Relaxed structures: P63/mmc MoS2(0001) on P-4m2 AlInP2(100) [zincblende (110)]

12 cells of MoS2(0001) on 5 of AlInP2(100), with [1-100] along [001]; the film is strained by +5.0% and +3.4% in the plane and −1.7% along its normal. The learned potential PET-MAD placed the film on the substrate, for up to three pairs of terminations. DFT then relaxed up to 6 Å on each side of the interface, with the rest of the substrate held and the rest of the film rigid, and the same atoms of each slab alone.

The interface (25 Al, 25 In, 48 Mo, 50 P and 96 S atoms), relaxed in r2SCAN+rVV10:
244
Lattice="0 5.688 0 -19.9981 0 0 0 0 56" pbc="T T F"
P -16.001 1.447 6.729
P -12.002 1.447 6.729
P -8.002 1.447 6.729
P -4.002 1.447 6.729
P -0.003 1.447 6.729
Al -18 2.474 7.403
Al -14.001 2.474 7.403
Al -10.001 2.474 7.403
Al -6.002 2.474 7.403
Al -2.002 2.474 7.403
In -15.997 0.021 8.854
In -11.997 0.021 8.854
In -7.998 0.021 8.854
In -3.998 0.021 8.854
In 0.002 0.021 8.854
P -17.998 4.163 9.021
P -13.998 4.163 9.021
P -9.999 4.163 9.021
P -5.999 4.163 9.021
P -2 4.163 9.021
P -15.997 1.526 10.941
P -11.998 1.526 10.941
P -7.998 1.526 10.941
P -3.999 1.526 10.941
P 0.001 1.526 10.941
Al -17.997 2.829 10.998
Al -13.997 2.829 10.998
Al -9.998 2.829 10.998
Al -5.998 2.829 10.998
Al -1.998 2.829 10.998
In -15.998 0 12.97
In -11.999 0 12.97
In -7.999 0 12.97
In -4 0 12.97
In 0 0 12.97
P -17.998 4.138 12.97
P -13.999 4.138 12.97
P -9.999 4.138 12.97
P -5.999 4.138 12.97
P -2 4.138 12.97
P -15.998 1.55 14.97
P -11.999 1.55 14.97
P -7.999 1.55 14.97
P -4 1.55 14.97
P 0 1.55 14.97
Al -17.998 2.844 14.97
Al -13.999 2.844 14.97
Al -9.999 2.844 14.97
Al -5.999 2.844 14.97
Al -2 2.844 14.97
In -15.998 0 16.97
In -11.999 0 16.97
In -7.999 0 16.97
In -4 0 16.97
In 0 0 16.97
P -17.998 4.138 16.97
P -13.999 4.138 16.97
P -9.999 4.138 16.97
P -5.999 4.138 16.97
P -2 4.138 16.97
P -15.998 1.55 18.97
P -11.999 1.55 18.97
P -7.999 1.55 18.97
P -4 1.55 18.97
P 0 1.55 18.97
Al -17.998 2.844 18.97
Al -13.999 2.844 18.97
Al -9.999 2.844 18.97
Al -5.999 2.844 18.97
Al -2 2.844 18.97
P -17.999 4.125 20.971
P -13.999 4.126 20.968
P -9.999 4.127 20.963
P -6.002 4.127 20.963
P -2.002 4.126 20.968
In -16 5.683 20.959
In -11.999 5.684 20.963
In -8 5.686 20.967
In -4.002 5.684 20.963
In -0.001 5.683 20.959
P -16 1.559 22.985
P -12 1.556 22.989
P -8.002 1.552 22.998
P -4.003 1.556 22.991
P -0.003 1.558 22.985
Al -18.001 2.854 23.005
Al -13.997 2.855 23
Al -9.998 2.857 22.992
Al -6.005 2.856 22.991
Al -2.007 2.855 22.998
In -19.992 5.331 24.586
In -16.009 5.331 24.585
In -12.016 5.342 24.611
In -8.004 5.343 24.636
In -3.99 5.342 24.615
P -18 3.955 25.089
P -14.016 3.962 25.076
P -10.015 3.972 25.053
P -5.992 3.972 25.051
P -1.987 3.962 25.072
S -17.955 0.005 28.014
S -19.631 2.819 28.008
S -16.283 2.82 28.007
S -12.941 2.802 28.024
S -9.614 2.78 28.044
S -6.299 2.779 28.045
S -2.974 2.799 28.026
S -14.629 5.684 28.015
S -11.3 5.665 28.015
S -7.959 5.654 28.015
S -4.616 5.663 28.014
S -1.284 5.683 28.014
Mo -17.956 1.892 29.534
Mo -14.622 1.884 29.541
Mo -1.293 1.883 29.542
Mo -19.619 4.724 29.518
Mo -16.292 4.725 29.518
Mo -12.963 4.709 29.524
Mo -9.628 4.692 29.527
Mo -6.288 4.691 29.526
Mo -2.951 4.707 29.523
Mo -11.288 1.867 29.558
Mo -7.957 1.858 29.569
Mo -4.627 1.866 29.559
S -19.621 2.833 31.046
S -16.291 2.833 31.045
S -11.296 5.64 31.044
S -7.958 5.628 31.046
S -4.619 5.638 31.043
S -17.956 5.67 31.037
S -14.628 5.661 31.039
S -1.286 5.659 31.039
S -12.96 2.822 31.058
S -9.626 2.811 31.072
S -6.289 2.811 31.072
S -2.955 2.821 31.059
S -17.956 1.892 34.135
S -14.623 1.892 34.135
S -11.29 1.892 34.135
S -7.957 1.892 34.135
S -4.623 1.892 34.135
S -1.29 1.892 34.135
S -19.622 4.736 34.135
S -16.289 4.736 34.135
S -12.956 4.736 34.135
S -9.623 4.736 34.135
S -6.29 4.736 34.135
S -2.957 4.736 34.135
Mo -19.622 2.837 35.655
Mo -16.289 2.837 35.655
Mo -12.956 2.837 35.655
Mo -9.623 2.837 35.655
Mo -6.29 2.837 35.655
Mo -2.957 2.837 35.655
Mo -17.955 5.681 35.655
Mo -14.622 5.681 35.655
Mo -11.289 5.681 35.655
Mo -7.956 5.681 35.655
Mo -4.623 5.681 35.655
Mo -1.29 5.681 35.655
S -17.956 1.892 37.174
S -14.623 1.892 37.174
S -11.29 1.892 37.174
S -7.957 1.892 37.174
S -4.624 1.892 37.174
S -1.291 1.892 37.174
S -19.623 4.736 37.174
S -16.29 4.736 37.174
S -12.957 4.736 37.174
S -9.624 4.736 37.174
S -6.291 4.736 37.174
S -2.958 4.736 37.174
S -19.622 2.832 40.229
S -16.289 2.832 40.229
S -12.956 2.832 40.229
S -9.623 2.832 40.229
S -6.289 2.832 40.229
S -2.956 2.832 40.229
S -17.955 5.676 40.229
S -14.622 5.676 40.229
S -11.289 5.676 40.229
S -7.956 5.676 40.229
S -4.623 5.676 40.229
S -1.29 5.676 40.229
Mo -17.955 1.888 41.749
Mo -14.622 1.888 41.749
Mo -11.289 1.888 41.749
Mo -7.956 1.888 41.749
Mo -4.623 1.888 41.749
Mo -1.29 1.888 41.749
Mo -19.621 4.732 41.749
Mo -16.288 4.732 41.749
Mo -12.955 4.732 41.749
Mo -9.622 4.732 41.749
Mo -6.289 4.732 41.749
Mo -2.956 4.732 41.749
S -19.622 2.831 43.269
S -16.289 2.831 43.269
S -12.956 2.831 43.269
S -9.623 2.831 43.269
S -6.29 2.831 43.269
S -2.957 2.831 43.269
S -17.956 5.675 43.269
S -14.623 5.675 43.269
S -11.29 5.675 43.269
S -7.957 5.675 43.269
S -4.624 5.675 43.269
S -1.291 5.675 43.269
S -17.955 1.901 46.309
S -14.622 1.901 46.309
S -11.289 1.901 46.309
S -7.956 1.901 46.309
S -4.623 1.901 46.309
S -1.29 1.901 46.309
S -19.621 4.745 46.309
S -16.288 4.745 46.309
S -12.955 4.745 46.309
S -9.622 4.745 46.309
S -6.289 4.745 46.309
S -2.956 4.745 46.309
Mo -17.955 0.001 47.83
Mo -14.622 0.001 47.83
Mo -11.289 0.001 47.83
Mo -7.956 0.001 47.83
Mo -4.622 0.001 47.83
Mo -1.29 0.001 47.83
Mo -19.621 2.845 47.83
Mo -16.288 2.845 47.83
Mo -12.955 2.845 47.83
Mo -9.622 2.845 47.83
Mo -6.289 2.845 47.83
Mo -2.956 2.845 47.83
S -17.954 1.901 49.349
S -14.621 1.901 49.349
S -11.288 1.901 49.349
S -7.955 1.901 49.349
S -4.622 1.901 49.349
S -1.289 1.901 49.349
S -19.621 4.745 49.349
S -16.288 4.745 49.349
S -12.955 4.745 49.349
S -9.622 4.745 49.349
S -6.289 4.745 49.349
S -2.956 4.745 49.349

The strained slab of P63/mmc MoS2(0001) alone (48 Mo and 96 S atoms), relaxed in r2SCAN+rVV10:
144
Lattice="0 5.688 0 -19.9981 0 0 0 0 34.56" pbc="T T F"
S -19.626 2.812 6.622
S -16.293 2.812 6.623
S -12.96 2.812 6.623
S -9.627 2.812 6.623
S -6.294 2.812 6.623
S -2.961 2.812 6.622
S -17.959 5.656 6.623
S -14.626 5.656 6.623
S -11.293 5.656 6.623
S -7.96 5.656 6.623
S -4.627 5.656 6.623
S -1.294 5.656 6.622
Mo -17.959 1.868 8.137
Mo -14.626 1.868 8.137
Mo -11.293 1.868 8.137
Mo -7.96 1.868 8.137
Mo -4.627 1.868 8.137
Mo -1.294 1.868 8.137
Mo -19.626 4.712 8.137
Mo -16.293 4.712 8.137
Mo -12.96 4.712 8.137
Mo -9.627 4.712 8.137
Mo -6.294 4.712 8.137
Mo -2.961 4.712 8.137
S -19.626 2.812 9.652
S -16.293 2.812 9.652
S -12.96 2.812 9.652
S -9.627 2.812 9.652
S -6.294 2.812 9.652
S -2.961 2.812 9.652
S -17.959 5.656 9.652
S -14.626 5.656 9.652
S -11.293 5.656 9.652
S -7.96 5.657 9.652
S -4.627 5.657 9.652
S -1.294 5.656 9.652
S -17.96 1.88 12.712
S -14.627 1.88 12.712
S -11.294 1.88 12.712
S -7.961 1.88 12.712
S -4.628 1.88 12.712
S -1.295 1.88 12.712
S -19.626 4.723 12.712
S -16.293 4.723 12.712
S -12.96 4.723 12.712
S -9.627 4.723 12.712
S -6.294 4.723 12.712
S -2.961 4.723 12.712
Mo -19.626 2.824 14.232
Mo -16.293 2.824 14.232
Mo -12.96 2.824 14.232
Mo -9.627 2.824 14.232
Mo -6.294 2.824 14.232
Mo -2.961 2.824 14.232
Mo -17.96 5.668 14.232
Mo -14.627 5.668 14.232
Mo -11.294 5.668 14.232
Mo -7.961 5.668 14.232
Mo -4.628 5.668 14.232
Mo -1.295 5.668 14.232
S -17.961 1.879 15.752
S -14.628 1.879 15.752
S -11.295 1.879 15.752
S -7.962 1.879 15.752
S -4.629 1.879 15.752
S -1.296 1.879 15.752
S -19.627 4.723 15.752
S -16.294 4.723 15.752
S -12.961 4.723 15.752
S -9.628 4.723 15.752
S -6.295 4.723 15.752
S -2.962 4.723 15.752
S -19.626 2.819 18.806
S -16.293 2.819 18.806
S -12.96 2.819 18.806
S -9.627 2.819 18.806
S -6.294 2.819 18.806
S -2.961 2.819 18.806
S -17.959 5.663 18.806
S -14.626 5.663 18.806
S -11.293 5.663 18.806
S -7.96 5.663 18.806
S -4.627 5.663 18.806
S -1.294 5.663 18.806
Mo -17.959 1.875 20.326
Mo -14.626 1.875 20.326
Mo -11.293 1.875 20.326
Mo -7.96 1.875 20.326
Mo -4.627 1.875 20.326
Mo -1.294 1.875 20.326
Mo -19.626 4.719 20.326
Mo -16.293 4.719 20.326
Mo -12.96 4.719 20.326
Mo -9.627 4.719 20.326
Mo -6.294 4.719 20.326
Mo -2.961 4.719 20.326
S -19.627 2.818 21.846
S -16.294 2.818 21.846
S -12.961 2.818 21.846
S -9.627 2.818 21.846
S -6.295 2.818 21.846
S -2.962 2.818 21.846
S -17.96 5.662 21.846
S -14.627 5.662 21.846
S -11.294 5.662 21.846
S -7.961 5.662 21.846
S -4.628 5.662 21.846
S -1.295 5.662 21.846
S -17.959 1.889 24.887
S -14.626 1.889 24.887
S -11.293 1.889 24.887
S -7.96 1.889 24.887
S -4.627 1.889 24.887
S -1.294 1.889 24.887
S -19.626 4.732 24.887
S -16.293 4.732 24.887
S -12.96 4.732 24.887
S -9.627 4.732 24.887
S -6.294 4.732 24.887
S -2.961 4.732 24.887
Mo -19.625 2.832 26.407
Mo -16.293 2.832 26.407
Mo -12.96 2.832 26.407
Mo -9.627 2.832 26.407
Mo -6.293 2.832 26.407
Mo -2.96 2.832 26.407
Mo -17.959 5.676 26.407
Mo -14.626 5.676 26.407
Mo -11.293 5.676 26.407
Mo -7.96 5.676 26.407
Mo -4.627 5.676 26.407
Mo -1.294 5.676 26.407
S -17.959 1.888 27.926
S -14.626 1.888 27.926
S -11.293 1.888 27.926
S -7.96 1.888 27.926
S -4.627 1.888 27.926
S -1.294 1.888 27.926
S -19.625 4.732 27.926
S -16.292 4.732 27.926
S -12.959 4.732 27.926
S -9.626 4.732 27.926
S -6.293 4.732 27.926
S -2.96 4.732 27.926

The interface (25 Al, 25 In, 48 Mo, 50 P and 96 S atoms), relaxed in r2SCAN+rVV10:
244
Lattice="0 5.688 0 -19.9981 0 0 0 0 56" pbc="T T F"
P -18.003 3.938 6.665
P -14.004 3.938 6.665
P -10.004 3.938 6.665
P -6.004 3.938 6.665
P -2.005 3.938 6.665
In -16.004 5.266 7.247
In -12.005 5.266 7.247
In -8.005 5.266 7.247
In -4.005 5.266 7.247
In -0.006 5.266 7.247
P -15.999 1.528 8.802
P -11.999 1.528 8.802
P -8 1.528 8.802
P -4 1.528 8.802
P 0 1.528 8.802
Al -17.997 2.82 8.753
Al -13.998 2.82 8.753
Al -9.998 2.82 8.753
Al -5.999 2.82 8.753
Al -1.999 2.82 8.753
P -17.997 4.105 10.796
P -13.997 4.105 10.796
P -9.998 4.105 10.796
P -5.998 4.105 10.796
P -1.998 4.105 10.796
In -19.996 5.67 10.843
In -15.996 5.67 10.843
In -11.996 5.67 10.843
In -7.997 5.67 10.843
In -3.997 5.67 10.843
P -15.998 1.55 12.811
P -11.999 1.55 12.811
P -7.999 1.55 12.811
P -4 1.55 12.811
P 0 1.55 12.811
Al -17.998 2.844 12.811
Al -13.999 2.844 12.811
Al -9.999 2.844 12.811
Al -5.999 2.844 12.811
Al -2 2.844 12.811
In -15.998 0 14.811
In -11.999 0 14.811
In -7.999 0 14.811
In -4 0 14.811
In 0 0 14.811
P -17.998 4.138 14.811
P -13.999 4.138 14.811
P -9.999 4.138 14.811
P -5.999 4.138 14.811
P -2 4.138 14.811
P -15.998 1.55 16.81
P -11.999 1.55 16.81
P -7.999 1.55 16.81
P -4 1.55 16.81
P 0 1.55 16.81
Al -17.998 2.844 16.81
Al -13.999 2.844 16.81
Al -9.999 2.844 16.81
Al -5.999 2.844 16.81
Al -2 2.844 16.81
In -15.998 0 18.81
In -11.999 0 18.81
In -7.999 0 18.81
In -4 0 18.81
In 0 0 18.81
P -17.998 4.138 18.81
P -13.999 4.138 18.81
P -9.999 4.138 18.81
P -5.999 4.138 18.81
P -2 4.138 18.81
P -15.998 1.524 20.839
P -11.999 1.525 20.839
P -8 1.525 20.839
P -4.001 1.525 20.839
P -0.001 1.525 20.838
Al -17.998 2.83 20.787
Al -13.999 2.83 20.786
Al -10 2.831 20.784
Al -6 2.831 20.784
Al -2 2.83 20.785
P -17.999 4.157 22.776
P -14 4.158 22.774
P -10 4.159 22.771
P -6.001 4.159 22.771
P -2 4.159 22.772
In -19.996 0.021 22.919
In -16.001 0.02 22.92
In -12.004 0.021 22.92
In -8.001 0.021 22.921
In -3.997 0.02 22.92
Al -18 2.485 24.415
Al -13.994 2.486 24.412
Al -9.996 2.48 24.399
Al -6.003 2.478 24.397
Al -2.007 2.484 24.406
P -15.995 1.447 25.037
P -11.992 1.438 25.048
P -0.007 1.446 25.037
P -7.999 1.433 25.057
P -4.007 1.436 25.05
S -17.911 2.771 28.053
S -14.565 2.778 28.059
S -11.232 2.796 28.075
S -7.909 2.805 28.085
S -4.586 2.8 28.079
S -1.257 2.783 28.063
S -19.573 5.597 28.074
S -16.244 5.594 28.074
S -12.914 5.609 28.072
S -9.579 5.626 28.071
S -6.242 5.628 28.071
S -2.906 5.614 28.071
Mo -19.579 1.818 29.567
Mo -16.241 1.816 29.566
Mo -12.905 1.828 29.575
Mo -9.574 1.842 29.585
Mo -6.245 1.844 29.586
Mo -2.915 1.832 29.578
Mo -17.909 4.665 29.593
Mo -14.576 4.671 29.594
Mo -11.244 4.686 29.597
Mo -7.91 4.694 29.599
Mo -4.577 4.689 29.598
Mo -1.244 4.675 29.595
S -17.909 2.755 31.085
S -14.578 2.761 31.089
S -11.245 2.777 31.1
S -7.91 2.787 31.106
S -4.576 2.781 31.102
S -1.242 2.765 31.091
S -19.573 5.618 31.103
S -16.244 5.617 31.102
S -12.913 5.625 31.105
S -9.579 5.635 31.108
S -6.242 5.637 31.108
S -2.907 5.628 31.106
S -19.575 1.853 34.186
S -16.241 1.853 34.186
S -12.909 1.853 34.186
S -9.575 1.853 34.186
S -6.242 1.853 34.186
S -2.909 1.853 34.186
S -17.908 4.697 34.186
S -14.575 4.697 34.186
S -11.242 4.697 34.186
S -7.909 4.697 34.186
S -4.576 4.697 34.186
S -1.243 4.697 34.186
Mo -17.908 2.797 35.705
Mo -14.575 2.797 35.705
Mo -11.242 2.797 35.705
Mo -7.909 2.797 35.705
Mo -4.576 2.797 35.705
Mo -1.243 2.797 35.705
Mo -19.574 5.641 35.705
Mo -16.241 5.641 35.705
Mo -12.908 5.641 35.705
Mo -9.575 5.641 35.705
Mo -6.242 5.641 35.705
Mo -2.909 5.641 35.705
S -19.575 1.852 37.225
S -16.242 1.852 37.225
S -12.909 1.852 37.225
S -9.576 1.852 37.225
S -6.243 1.852 37.225
S -2.91 1.852 37.225
S -17.909 4.696 37.225
S -14.576 4.696 37.225
S -11.243 4.696 37.225
S -7.91 4.696 37.225
S -4.577 4.696 37.225
S -1.244 4.696 37.225
S -17.907 2.792 40.28
S -14.574 2.792 40.28
S -11.241 2.792 40.28
S -7.908 2.792 40.28
S -4.575 2.792 40.28
S -1.242 2.792 40.28
S -19.574 5.636 40.28
S -16.241 5.636 40.28
S -12.908 5.636 40.28
S -9.575 5.636 40.28
S -6.242 5.636 40.28
S -2.909 5.636 40.28
Mo -19.574 1.848 41.799
Mo -16.241 1.848 41.799
Mo -12.908 1.848 41.799
Mo -9.575 1.848 41.799
Mo -6.242 1.848 41.799
Mo -2.909 1.848 41.799
Mo -17.907 4.692 41.799
Mo -14.574 4.692 41.799
Mo -11.241 4.692 41.799
Mo -7.908 4.692 41.799
Mo -4.575 4.692 41.799
Mo -1.242 4.692 41.799
S -17.908 2.792 43.32
S -14.575 2.792 43.32
S -11.242 2.792 43.32
S -7.909 2.792 43.32
S -4.576 2.792 43.32
S -1.243 2.792 43.32
S -19.575 5.636 43.32
S -16.242 5.636 43.32
S -12.909 5.636 43.32
S -9.576 5.636 43.32
S -6.243 5.636 43.32
S -2.91 5.636 43.32
S -19.574 1.862 46.36
S -16.241 1.862 46.36
S -12.908 1.862 46.36
S -9.575 1.862 46.36
S -6.242 1.862 46.36
S -2.909 1.862 46.36
S -17.907 4.706 46.36
S -14.574 4.706 46.36
S -11.241 4.706 46.36
S -7.908 4.706 46.36
S -4.575 4.706 46.36
S -1.242 4.706 46.36
Mo -17.907 2.805 47.881
Mo -14.574 2.805 47.881
Mo -11.241 2.805 47.881
Mo -7.908 2.805 47.881
Mo -4.575 2.805 47.881
Mo -1.242 2.805 47.881
Mo -19.574 5.649 47.881
Mo -16.241 5.649 47.881
Mo -12.908 5.649 47.881
Mo -9.575 5.649 47.881
Mo -6.242 5.649 47.881
Mo -2.909 5.649 47.881
S -19.573 1.861 49.4
S -16.24 1.861 49.4
S -12.907 1.861 49.4
S -9.574 1.861 49.4
S -6.241 1.861 49.4
S -2.908 1.861 49.4
S -17.907 4.705 49.4
S -14.574 4.705 49.4
S -11.241 4.705 49.4
S -7.908 4.705 49.4
S -4.575 4.705 49.4
S -1.242 4.705 49.4
